Relaxed structures: amorphous C66H34 at 1.743 g/cm³

A learned potential made each cell by melting and quenching, and DFT then relaxed it at 0 K.

A cell of the glass, at a fixed density (C86H44), relaxed in r2SCAN+rVV10:
130
Lattice="10.087 0 0 0 10.087 0 0 0 10.087" pbc="T T T"
C 7.49 6.888 0.042
H 10.086 9.754 0.018
C 1.082 3.19 0.14
C 2.286 4.073 0.212
H 8.41 6.359 0.32
C 6.496 0.573 0.61
H 7.172 4.596 0.616
C 1.656 5.372 0.712
C 6.8 1.891 0.762
C 0.891 2.085 0.884
H 3.059 3.671 0.858
H 6.81 6.841 0.894
H 5.392 8.535 1.009
C 1.946 8.678 1.061
C 10.054 10.018 1.092
C 9.718 1.402 1.22
H 6.903 9.95 1.313
H 2.923 8.368 1.428
C 1.902 1.353 1.606
C 1.463 10.018 1.606
C 0.825 7.933 1.785
C 9.699 8.755 1.837
H 4.687 2.085 1.871
H 3.933 4.883 2.017
C 2.054 5.936 1.956
C 7.455 2.135 2.074
C 8.86 2.054 2.148
H 8.875 4.557 2.407
H 8.547 6.255 2.446
C 3.351 5.689 2.459
C 2.496 1.941 2.647
C 1.099 6.887 2.593
C 8.731 8.327 2.647
H 2.537 3.028 2.703
H 1.382 9.794 2.664
C 5.132 1.887 2.834
H 7.708 0.1 2.888
H 5.504 9.005 2.941
C 6.514 2.083 3.112
C 9.582 2.762 3.23
C 9.515 4.151 3.18
C 4.022 6.522 3.306
C 8.819 6.94 3.255
C 7.728 9.204 3.326
C 6.383 8.521 3.357
H 3.547 7.448 3.613
C 5.377 6.217 3.725
C 3.016 1.167 3.767
C 0.13 6.505 3.767
C 6.409 7.247 3.8
C 4.426 1.324 3.876
H 4.934 4.159 3.874
C 5.697 4.919 3.942
C 0.208 4.986 3.954
C 0.309 2.151 4.209
H 6.694 4.566 4.165
C 7.746 6.882 4.337
C 0.617 0.715 4.445
C 6.658 1.836 4.542
C 2.11 0.461 4.559
C 9.893 9.712 4.584
H 0.419 8.824 4.678
H 3.37 8.839 4.735
C 8.431 9.325 4.726
H 7.737 5.902 4.802
C 1.088 4.38 4.892
H 5.684 0.007 4.954
C 5.375 1.064 5.005
H 3.364 3.057 4.953
C 1.012 3.004 5.056
C 0.328 6.916 5.306
C 2.588 9.378 5.263
H 7.879 10.047 5.317
C 7.613 2.105 5.394
C 8.195 7.922 5.385
C 1.996 5.177 5.706
H 1.56 2.558 5.876
C 3.683 3.44 5.906
C 1.6 6.485 5.904
H 8.385 4.67 6.052
C 9.334 7.265 6.065
H 7.378 8.056 6.095
H 4.901 8.825 6.152
C 3.19 4.7 6.314
C 5.099 1.389 6.45
C 8.442 2.013 6.408
C 2.133 8.804 6.4
H 8.95 1.051 6.541
C 2.469 7.356 6.576
C 4.497 2.728 6.716
H 6.13 1.48 6.817
H 7.001 6.05 6.825
C 8.871 4.394 6.98
H 1.217 0.499 7.171
C 4.985 9.046 7.214
C 8.928 3.043 7.29
C 3.946 5.471 7.266
C 3.604 6.881 7.275
H 0.2 9.139 7.285
C 1.231 9.508 7.356
C 4.527 0.407 7.489
H 3.437 0.468 7.522
C 8.987 6.806 7.496
H 6.062 9.005 7.457
C 7.472 6.522 7.684
C 9.422 5.384 7.795
C 4.909 3.292 7.946
C 4.342 7.923 7.98
C 4.938 4.712 8.081
H 9.356 7.489 8.27
C 9.618 2.658 8.438
H 1.567 9.334 8.384
H 9.732 1.607 8.679
C 5.146 0.947 8.761
C 5.435 2.336 8.893
C 0.071 5.002 8.943
C 6.875 6.314 8.888
C 5.956 5.155 9.029
C 0.154 3.606 9.217
H 2.708 4.234 9.301
C 4.493 7.863 9.338
C 5.586 0.056 9.762
C 0.662 5.852 9.926
H 4.116 6.991 9.869
C 6.207 2.849 9.972
C 6.437 4.242 9.988
H 0.325 6.877 9.999
H 7.762 7.933 9.971
H 1.941 8.613 10.056
C 5.151 8.827 10.08

A cell of the glass, at a fixed density (C85H44), relaxed in r2SCAN+rVV10:
129
Lattice="10.0494 0 0 0 10.0494 0 0 0 10.0494" pbc="T T T"
H 8.586 3.817 0.071
C 8.771 10.046 0.148
C 8.287 1.309 0.18
C 1.738 7.585 0.259
C 0.484 8.369 0.284
H 4.441 1.611 0.369
C 7.551 3.944 0.358
C 0.059 9.674 0.54
H 8.896 2.072 0.641
H 2.604 2.629 0.587
H 0.779 1.639 0.674
C 2.916 7.992 0.892
H 1.968 0.389 1.077
C 0.919 0.665 1.146
H 9.97 4.454 1.232
H 6.418 9.534 1.254
C 7.272 4.711 1.423
H 6.519 7.77 1.433
C 3.879 8.418 1.513
H 6.229 4.809 1.702
C 6.311 8.709 1.941
C 9.671 5.161 1.998
H 0.664 0.779 2.203
C 8.272 5.41 2.203
H 5.041 1.613 2.435
C 4.904 8.776 2.484
H 1.663 5.449 2.554
H 2.721 0.351 2.706
H 8.131 1.881 2.685
H 7.061 8.88 2.711
H 4.773 9.824 2.737
C 0.635 5.703 2.784
C 4.153 1.935 2.969
H 4.511 4.059 3.013
H 5.795 5.893 3.09
C 7.908 6.245 3.237
C 3.89 3.212 3.281
H 8.741 0.353 3.525
C 3.105 0.989 3.498
H 1.084 1.97 3.487
H 4.098 7.109 3.525
C 8.136 1.252 3.57
H 6.417 3.154 3.601
H 8.909 8.021 3.622
C 6.514 6.246 3.835
C 0.348 6.554 3.844
C 4.656 8.01 3.794
C 8.958 6.971 3.985
C 2.008 1.967 4.075
C 2.683 3.338 4.063
H 6.673 8.363 4.365
H 8.401 4.17 4.506
C 5.956 7.555 4.501
C 7.422 1.611 4.64
C 6.687 2.908 4.629
H 0.358 9.201 4.574
C 3.436 0.054 4.681
H 4.139 5.495 4.747
C 3.836 8.81 4.746
C 2.307 4.378 4.812
C 1.279 7.209 4.75
C 6.709 5.345 5.02
H 8.69 7.052 5.045
H 9.796 3.097 5.131
C 7.515 4.096 5.15
H 8.266 9.124 5.119
H 5.763 2.844 5.217
C 3.161 5.506 5.242
C 2.533 6.854 5.197
C 0.66 8.439 5.296
H 1.372 4.328 5.355
C 1.836 1.535 5.495
C 2.778 0.62 5.827
H 6.26 0.424 5.938
C 7.292 0.821 5.917
C 3.355 7.929 5.877
C 8.285 9.784 5.976
C 5.916 7.325 6.059
C 9.966 2.844 6.168
C 6.556 5.964 6.201
C 0.954 2.06 6.489
H 6.583 8.072 6.5
H 2.651 8.483 6.5
C 7.926 4.134 6.601
C 0.212 8.567 6.556
H 7.367 1.494 6.778
C 3.382 5.231 6.771
C 4.485 7.52 6.82
H 3.79 4.218 6.889
C 9.264 9.579 6.864
C 2.968 0.21 7.177
C 9.088 3.403 7.226
H 2.368 5.2 7.175
C 7.356 5.213 7.199
H 0.531 7.866 7.329
H 5.141 1.72 7.518
C 4.224 6.214 7.524
H 9.318 0.094 7.79
C 4.709 8.658 7.823
C 4.236 9.917 7.791
C 1.363 1.771 7.871
H 8.76 2.569 7.885
C 2.107 0.599 8.14
C 9.924 4.344 8.092
C 4.919 1.101 8.414
C 7.948 5.758 8.388
C 9.329 5.493 8.581
C 1.715 2.807 8.697
C 1.127 4.085 8.677
C 4.934 5.943 8.66
C 5.736 8.344 8.745
C 6.229 0.709 9.046
C 5.955 6.998 9
C 7.35 6.76 9.121
C 6.609 9.423 9.133
H 2.349 0.362 9.168
C 4.572 4.635 9.358
C 1.979 5.042 9.388
C 0.036 6.324 9.409
C 4.312 2.142 9.465
C 5.289 3.357 9.502
C 3.231 4.354 9.55
C 2.93 2.856 9.609
C 8.209 7.764 9.644
C 7.05 1.676 9.679
C 1.438 6.308 9.692
C 7.848 9.096 9.702
C 6.599 3.065 9.768
C 9.537 7.496 9.845

A cell of the glass, at a fixed density (C85H44), relaxed in r2SCAN+rVV10:
129
Lattice="10.0494 0 0 0 10.0494 0 0 0 10.0494" pbc="T T T"
C 1.194 5.95 0.025
H 4.463 6.463 0.028
H 7.285 8.872 0.093
C 4.07 9.577 0.087
C 2.74 3.16 0.241
H 5.004 9.018 0.185
C 4.324 1.046 0.281
H 5.337 4.292 0.514
C 9.831 9.401 0.501
C 9.978 8.079 0.822
H 6.986 3.623 0.914
H 3.299 3.821 0.875
H 8.141 5.408 0.853
H 1.873 5.9 0.864
C 7.402 9.472 0.99
H 6.488 1.962 1.112
C 4.518 6.134 1.063
C 3.164 9.2 1.237
C 8.755 0.001 1.279
H 4.627 1.222 1.316
C 5.012 4.903 1.346
H 6.537 10.034 1.31
C 6.995 2.782 1.608
H 2.512 10.014 1.55
C 9.089 1.336 1.776
H 1.806 2.292 1.883
C 8.411 2.477 1.897
C 9.098 7.75 1.918
H 0.09 1.375 2.021
C 4.031 6.959 2.119
C 8.214 8.885 2.146
C 3.356 8.217 2.16
H 8.968 3.337 2.27
H 2.293 4.606 2.364
H 1.239 6.43 2.628
C 5.116 4.283 2.731
C 9.152 6.634 2.801
C 1.615 2.633 2.898
C 6.263 3.212 2.898
H 0.573 2.931 2.962
C 0.342 6.02 3.074
H 7.829 9.06 3.139
C 3.873 3.489 3.212
C 2.457 3.898 3.182
H 0.861 8.673 3.204
C 4.229 6.482 3.432
H 7.085 6.76 3.4
C 5.615 2.009 3.515
H 1.239 0.656 3.586
C 4.229 2.19 3.608
H 7.022 3.627 3.553
C 8.02 6.23 3.552
C 3.052 8.549 3.659
H 7.21 0.622 3.816
C 6.137 0.765 3.794
C 5.037 5.377 3.792
C 3.326 1.111 3.855
C 1.88 1.492 3.861
C 3.86 9.87 3.927
C 0.443 5.034 4.041
C 1.582 8.581 4.01
C 5.265 9.738 3.987
H 5.689 8.746 4.118
C 1.76 4.462 4.399
C 3.696 7.378 4.359
C 8.082 5.176 4.48
C 9.329 4.534 4.64
H 1.575 1.778 4.878
C 5.642 5.482 5.093
H 9.418 3.635 5.23
H 8.232 8.291 5.335
C 1.202 8.667 5.3
C 6.948 5.016 5.43
H 4.044 3.452 5.541
C 2.083 4.26 5.68
C 3.947 7.226 5.695
C 8.684 9.171 5.789
C 10.046 9.351 5.819
C 5.008 6.328 6.066
C 3.23 3.512 6.258
C 7.88 0.093 6.442
H 2.911 2.47 6.415
H 1.387 4.647 6.412
C 2.172 8.789 6.378
C 3.344 8.109 6.645
C 8.44 1.346 6.736
C 0.503 0.261 6.757
C 6.217 2.256 6.839
C 7.298 4.863 6.807
C 7.616 2.482 6.862
H 5.557 3.099 6.851
H 0.702 6.456 6.95
H 9.021 6.295 6.973
C 6.579 9.925 7.003
C 5.717 0.995 7.051
C 9.795 1.373 7.096
C 8.219 3.739 7.108
C 1.756 9.835 7.21
H 4.666 0.871 7.281
C 5.624 6.526 7.314
H 7.353 8.046 7.408
H 4.718 4.501 7.481
C 6.442 8.626 7.531
C 3.734 4.08 7.581
C 9.891 6.248 7.628
C 9.518 3.742 7.694
C 6.675 5.694 7.76
C 0.181 2.492 7.868
C 5.359 7.854 7.879
C 4.013 8.404 7.867
H 3.096 4.881 7.957
C 0.076 4.898 8.209
H 3.808 3.306 8.335
C 2.443 0.133 8.365
H 9.236 8.175 8.481
C 1.262 2.42 8.732
C 9.84 7.292 8.658
C 3.508 9.337 8.764
C 2.2 1.353 9.033
C 7.114 5.865 9.134
C 1.007 4.811 9.286
C 1.619 3.536 9.537
H 8.305 4.144 9.581
H 6.719 6.763 9.604
H 5.159 1.355 9.679
H 0.273 9.894 9.721
C 7.906 5.093 9.893
C 0.411 7.12 9.863
C 3.104 1.837 9.979

A cell of the glass, at a fixed density (C86H44), relaxed in r2SCAN+rVV10:
130
Lattice="10.087 0 0 0 10.087 0 0 0 10.087" pbc="T T T"
H 7.667 3.959 0.036
C 5.457 0.638 0.092
H 4.891 9.792 0.052
C 3.829 6.344 0.345
H 8.88 7.16 0.32
C 0.983 8.682 0.326
C 5.532 3.662 0.365
H 2.199 1.456 0.668
C 0.738 3.559 0.734
C 1.82 4.462 0.654
H 0.136 6.117 0.716
H 5.325 4.653 0.764
C 7.73 0.805 0.943
C 8.824 1.66 0.902
C 6.005 7.528 0.928
C 2.262 0.407 0.979
H 8.572 5.565 1.028
H 7.015 7.141 0.951
C 9.234 6.431 1.052
H 3.293 0.274 1.319
C 5.352 1.357 1.446
C 5.597 2.747 1.551
C 3.231 6.192 1.594
C 0.568 9.023 1.681
C 2.213 5.249 1.778
C 5.621 8.441 1.757
H 7.332 0.624 1.925
C 10.022 3.545 1.931
C 9.111 2.498 2.02
C 1.338 0.036 2.098
H 3.526 6.845 2.399
C 9.217 7.095 2.393
C 5.376 0.627 2.632
C 9.779 8.328 2.555
C 5.129 9.288 2.611
H 3.363 1.765 2.788
C 5.911 3.302 2.779
H 6.164 4.355 2.768
H 8.542 2.343 2.931
C 0.174 4.567 2.967
C 1.437 5.179 3.016
H 1.959 2.717 3.183
C 1.547 0.632 3.353
C 2.507 1.803 3.46
C 8.587 6.358 3.493
H 9.679 8.795 3.516
H 3.978 5.375 3.725
H 7.776 8.912 3.716
C 9.107 5.078 3.803
H 4.386 7.697 3.784
C 5.817 1.148 3.894
H 5.868 5.578 3.929
C 4.671 8.732 3.895
C 6.109 2.553 3.971
C 7.441 6.902 4.241
C 1.987 5.692 4.27
C 7.135 8.226 4.256
H 3.824 9.294 4.307
C 3.335 5.713 4.533
C 1.244 0.275 4.668
H 4.267 3.494 4.835
C 6.429 5.908 4.809
C 5.879 8.87 4.833
C 2.875 1.885 4.901
C 8.578 4.36 4.89
C 6.127 0.279 5.007
H 1.266 5.939 5.052
H 10.069 8.573 5.129
C 6.696 3.082 5.154
H 0.287 3.339 5.32
C 7.161 4.567 5.389
C 2.147 0.956 5.549
C 3.641 2.963 5.536
C 0.373 9.523 5.462
C 9.313 3.361 5.55
C 4.029 6.264 5.669
C 5.365 6.638 5.667
H 2.937 3.704 5.928
C 7.336 2.119 6.017
C 6.862 0.745 6.083
C 5.469 8.168 6.118
H 4.432 8.474 6.234
C 8.717 2.39 6.362
H 4.266 2.601 6.362
H 1.076 2.582 6.546
H 7.199 4.688 6.485
C 9.656 10.019 6.712
H 2.501 5.685 6.934
C 0.942 9.511 6.91
C 1.842 0.679 6.983
C 3.258 6.463 6.987
C 8.579 9.145 7.118
C 9.529 1.408 7.214
C 2.561 7.769 7.207
H 3.21 8.638 7.21
C 1.25 8.1 7.26
C 6.275 8.646 7.28
C 7.224 9.847 7.255
C 0.907 1.892 7.36
H 0.951 5.282 7.37
C 0.059 7.235 7.448
C 0.069 5.886 7.468
H 2.717 0.612 7.631
H 2.899 3.669 7.615
H 9.239 5.323 7.592
C 8.835 7.897 7.642
H 4.719 5.088 7.715
C 4.214 5.979 8.124
C 6.496 7.572 8.159
C 7.806 7.192 8.338
C 1.23 2.75 8.548
C 2.255 3.647 8.477
C 7.608 0.55 8.621
C 8.832 1.244 8.568
C 5.302 6.88 8.713
H 6.92 2.88 8.943
H 6.616 4.609 8.858
H 8.034 6.281 8.869
H 2.511 9.432 9.09
C 3.413 5.617 9.336
H 5.059 1.282 9.383
C 6.758 3.771 9.547
C 2.488 4.595 9.492
C 9.382 1.882 9.714
C 0.41 2.753 9.692
H 4.667 3.385 9.842
H 0.624 7.85 9.834
C 6.97 0.496 9.906
C 5.062 7.01 10.042
C 1.956 9.519 10.006

A cell of the glass, at a fixed density (C85H44), relaxed in r2SCAN+rVV10:
129
Lattice="10.0494 0 0 0 10.0494 0 0 0 10.0494" pbc="T T T"
H 4.676 4.737 0.026
H 7.652 7.775 0.029
H 0.185 1.881 0.112
C 5.809 0.733 0.243
C 1.959 6.171 0.248
C 1.256 7.469 0.202
C 4.345 1.13 0.344
C 3.48 9.897 0.368
H 2.213 3.023 0.802
H 5.006 7.03 0.811
H 1.371 0.041 0.855
C 7.895 5.011 0.954
H 5.545 8.685 1.048
C 8.617 9.374 1.018
C 6.495 4.846 1.122
C 6.611 0.891 1.328
C 4.157 2.14 1.407
C 3.132 3.107 1.364
C 0.458 7.712 1.358
H 3.512 9.438 1.354
C 5.423 7.727 1.539
C 7.908 0.331 1.635
C 1.84 5.858 1.701
H 0.484 3.639 1.779
H 8.541 4.851 1.798
H 6.424 7.384 1.806
C 9.694 8.804 1.762
C 3.445 4.107 2.217
C 1.033 6.862 2.295
C 6.273 1.776 2.443
C 5.063 2.47 2.393
H 1.371 1.413 2.476
C 5.958 4.736 2.486
H 3.496 7.835 2.48
C 2.577 5.124 2.622
C 0.344 3.286 2.794
C 4.55 7.845 2.773
C 8.325 0.928 2.885
C 4.747 3.875 2.936
H 8.02 6.692 2.923
C 10.045 9.344 3.049
H 4.422 9.992 3.151
C 7.326 1.85 3.315
C 1.114 2.112 3.278
H 9.278 4.981 3.347
H 4.68 6.958 3.396
C 9.467 0.496 3.521
C 9.633 4.01 3.648
C 6.503 5.286 3.643
C 1.306 7.355 3.576
C 4.836 9.085 3.602
H 2.08 2.437 3.683
H 5.914 9.245 3.709
C 7.553 6.236 3.791
C 0.979 8.679 3.83
C 2.569 5.393 4.024
H 7.366 2.459 4.205
C 0.319 1.371 4.377
C 4.616 4.254 4.43
C 2.115 6.61 4.461
H 4.401 8.991 4.597
H 2.677 3.467 4.916
C 5.713 4.962 4.857
C 9.391 3.616 4.988
C 3.231 4.412 4.988
C 8.016 6.532 5.031
C 1.535 9.296 4.977
H 8.87 7.193 5.118
C 1.175 0.536 5.24
C 9.819 2.382 5.399
H 6.557 8.606 5.549
H 8.967 4.313 5.697
C 2.452 7.163 5.739
H 6.043 0.887 5.753
H 8.923 9.181 5.759
C 2.174 8.529 5.982
H 4.178 2.467 6.25
C 6.165 5.368 6.214
C 7.464 5.978 6.243
H 4.54 0.143 6.281
C 5.608 0.245 6.532
C 3.128 4.857 6.463
H 0.108 5.887 6.452
C 1.147 0.998 6.551
C 6.311 8.943 6.554
C 0.157 1.989 6.697
C 2.883 6.314 6.74
C 8.768 9.254 6.83
H 5.665 8.186 7.02
C 4.559 2.941 7.148
H 2.181 3.023 7.177
H 9.793 7.431 7.173
C 9.675 6.354 7.314
C 2.31 9.077 7.281
C 2.145 4.093 7.382
H 1.123 4.444 7.418
C 4.228 4.376 7.443
C 8.238 5.966 7.408
C 7.555 9.12 7.369
C 5.556 5.076 7.458
H 9.627 9.473 7.451
C 1.79 0.319 7.58
C 5.732 0.91 7.854
C 5.353 2.24 8.003
C 9.743 2.368 8.063
C 2.722 6.756 8.074
H 8.69 2.045 8.183
H 9.687 3.453 8.229
H 0.191 6.096 8.203
C 2.429 8.114 8.321
C 3.081 4.424 8.581
C 7.681 5.512 8.626
C 6.287 5.184 8.701
C 7.314 9.397 8.784
C 1.462 0.751 8.92
H 5.681 2.74 8.91
C 6.278 0.234 9.002
C 0.504 1.689 9.137
C 2.655 5.779 9.128
H 3.174 3.643 9.321
H 9.066 8.334 9.262
H 4.027 1.62 9.47
C 1.799 8.485 9.523
H 3.988 9.206 9.74
C 8.454 5.344 9.802
H 9.529 5.48 9.768
C 8.181 8.699 9.791
C 5.739 4.887 9.988
C 1.968 9.912 10.011

A cell of the glass, at a fixed density (C86H44), relaxed in r2SCAN+rVV10:
130
Lattice="10.087 0 0 0 10.087 0 0 0 10.087" pbc="T T T"
C 1.814 3.577 0.05
H 7.667 3.103 0.149
C 1.662 6.412 0.071
C 6.16 8.292 0.144
H 0.887 9.381 0.061
H 3.813 0.291 0.238
C 5.453 5.912 0.169
H 9.556 6.149 0.303
C 4.997 3.476 0.362
H 9.141 2.275 0.588
C 4.044 1.259 0.664
C 7.373 1.104 0.861
C 8.102 2.432 0.907
H 1.664 3.315 1.102
H 3.997 8.037 1.1
H 8.032 5.809 1.239
C 9.027 6.223 1.227
H 0.968 1.29 1.534
C 2.123 6.809 1.484
C 6.443 8.238 1.511
C 5.607 5.941 1.639
C 3.042 8.034 1.604
C 4.71 3.669 1.709
H 2.639 5.933 1.892
C 3.597 1.501 1.979
C 6.956 0.563 2.07
C 6.388 6.999 2.181
C 8.085 3.079 2.26
C 9.544 6.783 2.341
C 2.489 9.068 2.266
C 6.473 9.383 2.336
C 4.953 4.9 2.353
C 3.91 2.792 2.51
H 0.049 3.44 2.477
C 2.667 0.474 2.645
C 1.177 0.935 2.556
C 0.94 7.195 2.556
H 7.103 3.213 2.717
C 1.127 8.695 2.655
C 0.36 9.783 2.832
H 7.043 1.211 2.938
C 9.152 3.502 2.941
H 9.378 9.81 3.014
H 0.983 1.777 3.218
C 7.252 7.097 3.398
C 8.63 7.052 3.437
C 3.522 3.621 3.639
C 4.119 4.889 3.553
H 1.407 5.373 3.589
H 4.829 9.006 3.62
H 2.887 0.451 3.725
C 5.93 9.108 3.699
C 1.387 6.428 3.87
H 9.094 5.22 4.154
C 9.081 4.137 4.287
C 3.851 6.104 4.324
C 6.508 7.883 4.301
H 2.863 3.329 4.444
H 9.055 7.456 4.353
H 6.091 9.947 4.377
C 2.694 6.797 4.532
H 0.605 6.548 4.623
H 1.012 3.464 4.675
H 8.107 3.922 4.732
H 4.742 6.568 4.723
H 4.088 1.288 4.946
H 0.571 1.215 4.95
H 1.812 8.669 5.056
H 7.816 0.498 5.174
C 0.144 3.779 5.258
C 2.574 7.97 5.407
C 10.065 1.414 5.84
H 0.453 4.668 5.817
C 6.452 7.818 5.77
C 8.256 9.896 5.888
H 5.168 0.405 5.994
C 4.403 1.181 5.995
H 5.511 8.279 6.073
C 9.835 2.678 6.181
C 7.707 8.661 6.193
C 5.008 2.514 6.391
C 6.701 6.441 6.4
C 9.503 0.207 6.454
H 7.038 1.914 6.45
C 6.334 2.735 6.545
C 6.031 5.206 6.58
C 3.118 8.318 6.63
C 4.11 3.591 6.739
C 4.595 4.982 6.733
C 3.214 0.782 6.835
C 6.878 4.047 6.826
C 7.974 6.519 6.942
C 8.521 7.821 6.933
H 2.656 5.756 6.963
C 3.714 5.992 7.083
C 2.664 9.665 7.143
C 2.921 3.223 7.318
C 8.192 4.176 7.285
C 3.966 7.368 7.417
C 0.127 9.502 7.373
H 5.915 9.498 7.368
C 2.548 1.859 7.543
C 9.155 3.031 7.495
C 8.686 5.47 7.459
C 9.725 8.187 7.54
H 2.307 3.999 7.742
H 8.643 2.134 7.858
C 9.874 5.823 8.147
C 1.439 9.891 8.116
C 0.28 7.136 8.282
C 5.417 9.23 8.295
C 1.599 1.397 8.424
C 4.939 7.79 8.351
H 4.558 9.912 8.356
C 0.109 3.41 8.537
H 5.281 4.567 8.625
C 0.408 4.796 8.82
H 7.074 1.215 8.851
H 4.853 1.973 8.898
C 1.013 2.613 9.169
C 1.239 7.444 9.26
C 1.554 8.959 9.383
C 5.55 7.202 9.528
C 6.26 9.471 9.476
C 6.961 0.561 9.716
C 5.267 4.655 9.69
C 1.377 5.019 9.788
H 2.564 9.078 9.756
C 4.679 2.196 9.944
H 2.879 3.463 9.959
